Relaxed crystal structures

Cr2Ir2C (R-3m), relaxed in PBEsol:
{"group": "R-3m", "cell": {"a": 2.714, "c": 26.198}, "sites": [["Cr", "6c", 0, 0, 0.377], ["Ir", "6c", 0, 0, 0.1219], ["C", "3a", 0, 0, 0]]}

Cr2Rh2C (R-3m), relaxed in r2SCAN:
{"group": "R-3m", "cell": {"a": 2.743, "c": 26.08}, "sites": [["Cr", "6c", 0, 0, 0.3776], ["Rh", "6c", 0, 0, 0.1223], ["C", "3a", 0, 0, 0]]}
